Relaxed crystal structures

GaSbO4 (P-421m), relaxed in r2SCAN:
{"group": "P-42_1m", "cell": {"a": 4.612, "c": 6.102}, "sites": [["Ga", "2c", 0, 0.5, 0.1189], ["Sb", "2c", 0, 0.5, 0.6328], ["O", "4e", 0.1928, 0.6928, 0.3778], ["O", "4e", 0.1968, 0.6968, 0.8736]]}

PbHfO4 (P2/c), relaxed in r2SCAN:
{"group": "P2/c", "cell": {"a": 5.759, "b": 5.764, "c": 6.16, "beta": 118.33}, "sites": [["Hf", "2e", 0, 0.1158, 0.25], ["Pb", "2f", 0.5, 0.6216, 0.25], ["O", "4g", 0.1887, 0.8766, 0.143], ["O", "4g", 0.2949, 0.3625, 0.3467]]}

HgCrO4 (P21/c), relaxed in r2SCAN:
{"group": "P2_1/n", "cell": {"a": 6.156, "b": 8.326, "c": 6.944, "beta": 95.99}, "sites": [["Hg", "4e", 0.2503, 0.2069, 0.2021], ["Cr", "4e", 0.3134, 0.0378, 0.7267], ["O", "4e", 0.2529, 0.995, 0.5015], ["O", "4e", 0.0413, 0.3874, 0.658], ["O", "4e", 0.4548, 0.2113, 0.749], ["O", "4e", 0.0973, 0.0647, 0.8337]]}

HgCrO4 (P21/c), relaxed in r2SCAN:
{"group": "P2_1/c", "cell": {"a": 5.499, "b": 8.557, "c": 8.874, "beta": 123.78}, "sites": [["Hg", "4e", 0.0896, 0.0377, 0.3372], ["Cr", "4e", 0.3856, 0.6883, 0.6628], ["O", "4e", 0.1991, 0.6418, 0.1085], ["O", "4e", 0.229, 0.5722, 0.493], ["O", "4e", 0.282, 0.2208, 0.7784], ["O", "4e", 0.3999, 0.6086, 0.8408]]}

RhNbO4 (P-421m), relaxed in HSEsol:
{"group": "P-42_1m", "cell": {"a": 4.677, "c": 5.928}, "sites": [["Rh", "2c", 0, 0.5, 0.1202], ["Nb", "2c", 0, 0.5, 0.6429], ["O", "4e", 0.1955, 0.6955, 0.3796], ["O", "4e", 0.2041, 0.7041, 0.8653]]}

RhNbO4 (P-421m), relaxed in r2SCAN:
{"group": "P-42_1m", "cell": {"a": 4.73, "c": 5.997}, "sites": [["Rh", "2c", 0, 0.5, 0.1192], ["Nb", "2c", 0, 0.5, 0.6424], ["O", "4e", 0.1954, 0.6954, 0.38], ["O", "4e", 0.2047, 0.7047, 0.8648]]}

RhNbO4 (P21212), relaxed in r2SCAN:
{"group": "P2_12_12", "cell": {"a": 4.988, "b": 4.6, "c": 5.753}, "sites": [["Nb", "2a", 0, 0, 0.8649], ["Rh", "2b", 0, 0.5, 0.3827], ["O", "4c", 0.1706, 0.2608, 0.1193], ["O", "4c", 0.3405, 0.7483, 0.3695]]}

RhNbO4 (P21), relaxed in r2SCAN:
{"group": "P2_1", "cell": {"a": 5.977, "b": 4.78, "c": 5.58, "beta": 122.38}, "sites": [["Nb", "2a", 0.2387, 0.992, 0.7631], ["Rh", "2a", 0.7508, 0.0158, 0.7417], ["O", "2a", 0.1205, 0.2099, 0.9669], ["O", "2a", 0.9008, 0.8138, 0.5333], ["O", "2a", 0.4047, 0.6982, 0.0552], ["O", "2a", 0.6092, 0.3265, 0.4461]]}
